Relaxed surfaces of Rb4Y2HfCdO8 (Cmce)

Miller indices refer to the conventional cell with roughly a = 6.8 Å, b = 11.8 Å, c = 12.8 Å. A slab's termination, or an adsorbate's site, needn't be the most stable one. Unless it was free, the lattice is the bulk crystal's, which may come from another functional.

A (001) slab (2 Cd, 2 Hf, 16 O, 8 Rb and 4 Y atoms), relaxed in r2SCAN+rVV10 with the first 12 atoms held:
32
Lattice="6.7779 0 0 -3.2749 5.9342 0 0 0 28.7866" pbc="T T F"
O 5.06 1.014 12.313
O 1.789 1.179 12.301
O 3.335 3.798 12.301
O 0.172 3.899 12.277
Rb -1.626 4.961 14.307
Rb 0.045 1.974 14.365
Rb 3.4 1.994 14.422
Rb 1.797 4.941 14.365
O 1.584 0.831 16.428
O 0.033 3.981 16.416
O 3.54 4.146 16.428
O 5.199 0.932 16.452
Rb 1.562 1.031 8.233
Rb 3.355 4.069 8.233
O 3.296 2.055 9.993
O -1.611 4.952 9.993
O 0.191 2.116 10.062
O 1.743 4.745 10.062
Y -1.615 2.944 11.092
Y 0.145 5.926 11.092
Cd 6.772 0.003 11.234
Hf 1.738 2.975 11.206
Cd 1.786 2.947 17.326
Y -1.631 2.989 17.624
Hf -3.264 5.928 17.621
Y 0.098 5.918 17.624
O -0.04 1.787 18.738
O 3.456 1.961 18.723
O -1.699 5.004 18.658
O 1.919 5.106 18.738
Rb 1.716 2.988 20.38
Rb 5.092 0.995 20.603

A (001) slab (2 Cd, 2 Hf, 16 O, 8 Rb and 4 Y atoms), relaxed in r2SCAN+rVV10:
32
Lattice="6.7779 0 0 -3.2749 5.9342 0 0 0 28.844" pbc="T T F"
Rb 0.066 3.727 8.205
Rb 3.46 4.157 8.292
O 1.689 4.709 10.034
O -1.552 4.858 10.028
O 0.17 2.121 10.148
O 3.338 2.121 10.106
Y 3.392 0.036 11.102
Cd 0.013 0.022 11.207
Y 5.146 2.944 11.263
Hf 1.755 2.956 11.252
O 1.81 1.158 12.348
O 0.178 3.932 12.336
O 5.042 0.983 12.353
O 3.337 3.827 12.381
Rb -1.616 4.97 14.344
Rb 1.792 4.958 14.393
Rb 0.04 1.991 14.451
Rb 3.41 2.003 14.499
O 1.586 0.86 16.463
O 5.205 0.965 16.508
O 0.016 3.95 16.491
O 3.561 4.125 16.496
Cd 1.764 2.99 17.637
Y 0.119 5.911 17.581
Hf 3.507 5.924 17.592
Y -1.634 3.003 17.742
O -1.689 5.088 18.738
O 1.921 5.088 18.696
O -0.062 1.742 18.81
O 3.475 1.891 18.816
Rb 5.092 0.76 20.639
Rb 1.708 1.19 20.552

A (021) slab (4 Cd, 4 Hf, 32 O, 16 Rb and 8 Y atoms), relaxed in r2SCAN+rVV10 with the first 28 atoms held:
64
Lattice="6.891 0 0 -3.4455 14.0946 0 0 0 26.6506" pbc="T T F"
O 0 5.094 11.534
Rb -1.723 7.354 11.607
Rb 1.723 7.354 11.607
O 3.446 5.06 11.696
Y 1.723 3.626 12.057
Y 5.168 3.626 12.057
Cd 0 10.673 12.057
Hf 3.446 10.673 12.057
O 0 2.191 12.419
Rb -1.723 13.992 12.508
Rb 1.723 13.992 12.508
O 3.446 2.157 12.581
O 3.446 8.894 13.263
O 0 8.794 13.395
O -1.925 11.325 13.388
O 1.925 11.325 13.388
O 1.925 3.848 14.331
O 4.966 3.848 14.331
Rb 0 6.077 14.275
Rb 3.446 6.182 14.323
Cd 0 2.417 14.714
Hf 3.446 2.417 14.714
Y -1.723 9.464 14.714
Y 1.723 9.464 14.714
O 1.925 0.986 15.097
O 4.966 0.986 15.097
Rb 0 12.747 15.104
Rb 3.446 12.852 15.152
Rb 0 8.146 7.768
O 3.446 11.475 8.182
O 0 10.719 8.376
Rb 3.446 8.622 8.649
O 1.515 6.127 8.992
O 5.376 6.127 8.992
Rb 3.446 1.507 9.271
Y -1.671 11.62 9.377
Y 1.671 11.62 9.377
Cd 3.446 5.086 9.465
Hf 0 4.873 9.552
Rb 0 1.101 9.69
O 1.507 3.39 9.782
O 5.384 3.39 9.782
O 0 12.942 10.289
O -1.915 9.972 10.798
O 1.915 9.972 10.798
O 3.446 12.409 10.929
O -1.499 7.547 15.985
O 1.499 7.547 15.985
O 3.446 10.214 16.013
O 0 10.131 16.172
O 3.446 2.69 16.809
O 0 2.664 17.073
Rb 1.717 4.833 17.107
Rb 5.174 4.833 17.107
Y 1.713 1.123 17.259
Y 5.178 1.123 17.259
Hf 0 8.465 17.292
Cd 3.446 8.51 17.495
O 3.446 13.895 17.648
O 0 13.947 17.766
Rb -1.738 11.544 18.269
Rb 1.738 11.544 18.269
O -1.534 8.779 18.495
O 1.534 8.779 18.495

A (110) slab (4 Cd, 4 Hf, 32 O, 16 Rb and 8 Y atoms), relaxed in r2SCAN+rVV10 with the first 30 atoms held:
64
Lattice="6.7779 0 0 0 12.8292 0 0 0 28.789" pbc="T T F"
Rb 5.072 3.207 11.918
Rb 1.649 3.265 11.938
O 1.718 7.571 11.897
O 1.579 11.71 11.979
O 5.194 11.685 12.08
Hf 0 0 12.911
Y 3.389 0 12.911
Cd 0 6.415 12.911
Y 3.389 6.415 12.911
O 1.584 1.144 13.742
O 5.199 1.12 13.843
O 5.06 5.258 13.925
Rb 1.706 9.622 13.904
Rb 5.129 9.565 13.884
O 1.789 5.27 14.09
O 6.74 11.685 14.699
Rb 3.4 3.15 14.905
Rb 0.045 3.207 14.885
O 3.331 7.534 14.946
O 3.47 11.673 14.864
O 0.168 7.559 15.047
Cd 1.752 0 15.878
Y 5.14 0 15.878
Hf 1.752 6.415 15.878
Y 5.14 6.415 15.878
O 3.335 5.27 16.709
O 0.172 5.295 16.81
O 0.033 1.156 16.892
Rb 3.458 9.622 16.872
Rb 0.103 9.679 16.851
Rb 1.546 9.827 7.781
Rb 4.963 9.835 7.87
O 3.161 11.545 9.036
O 6.714 11.7 9.002
O 3.499 7.579 9.1
O 6.613 7.675 9.148
Y 1.654 6.584 9.997
Cd 4.982 12.696 9.976
Y 1.611 12.793 9.995
Hf 5.075 6.671 10.103
O 6.618 5.379 10.677
O 3.482 5.446 10.866
O 3.323 1.107 10.959
Rb 3.369 9.745 10.971
Rb 6.758 9.731 10.956
O 0.043 1.115 11.191
O 5.012 7.664 11.803
O 3.517 1.25 16.986
O 1.709 7.529 17.598
Rb 1.771 3.317 17.833
Rb 5.16 3.33 17.818
O 5.207 7.521 17.83
O 5.047 11.86 17.923
O 1.912 11.794 18.112
Hf 3.454 0.257 18.686
Y 0.098 0.169 18.792
Cd 3.547 6.281 18.813
Y 0.14 6.378 18.794
O 1.916 1.261 19.641
O 5.03 1.164 19.689
O 5.368 5.13 19.753
O 1.815 5.285 19.787
Rb 3.566 3.42 20.919
Rb 0.206 3.413 21.008

A (001) slab (4 Cd, 4 Hf, 32 O, 16 Rb and 8 Y atoms), relaxed in r2SCAN+rVV10 with the first 36 atoms held:
64
Lattice="6.7779 0 0 -3.2749 5.9342 0 0 0 41.6732" pbc="T T F"
Rb 0.045 1.974 14.422
Rb 1.797 4.941 14.422
Rb -1.626 4.961 14.365
Rb 3.4 1.994 14.479
O 1.584 0.831 16.485
O 5.199 0.932 16.51
O 0.033 3.981 16.473
O 3.54 4.146 16.485
Hf 0 0 17.629
Y 3.389 0 17.629
Y -1.637 2.967 17.629
Cd 1.752 2.967 17.629
O -1.696 5.002 18.749
O -0.037 1.788 18.773
O 3.47 1.953 18.785
O 1.919 5.103 18.773
Rb 1.706 0.993 20.837
Rb 0.103 3.94 20.779
Rb 3.458 3.961 20.837
Rb 5.129 0.973 20.894
O 3.331 2.035 22.924
O 0.168 2.136 22.9
O 1.714 4.755 22.9
O -1.557 4.92 22.888
Cd 0 0 24.044
Y 3.389 0 24.044
Y -1.637 2.967 24.044
Hf 1.752 2.967 24.044
O 5.06 1.014 25.2
O 1.789 1.179 25.188
O 3.335 3.798 25.188
O 0.172 3.899 25.164
Rb -1.626 4.961 27.194
Rb 0.045 1.974 27.251
Rb 3.4 1.994 27.309
Rb 1.797 4.941 27.251
Rb 0.064 3.726 8.204
Rb 3.459 4.16 8.292
O 1.688 4.707 10.034
O -1.552 4.857 10.029
O 0.168 2.116 10.146
O 3.336 2.117 10.105
Y 3.392 0.032 11.106
Cd 0.01 0.018 11.209
Hf 1.754 2.954 11.249
Y 5.144 2.942 11.26
O 1.808 1.156 12.348
O 0.177 3.926 12.336
O 5.041 0.982 12.356
O 3.336 3.822 12.378
O 1.584 0.855 29.295
O 5.203 0.959 29.337
O 0.015 3.95 29.317
O 3.559 4.123 29.325
Y 0.118 5.909 30.413
Hf 3.505 5.922 30.424
Cd 1.762 2.985 30.464
Y -1.635 2.999 30.567
O 1.919 5.083 31.527
O -0.064 1.74 31.639
O 3.474 1.89 31.644
O -1.69 5.084 31.568
Rb 1.708 1.193 33.381
Rb 5.091 0.759 33.469
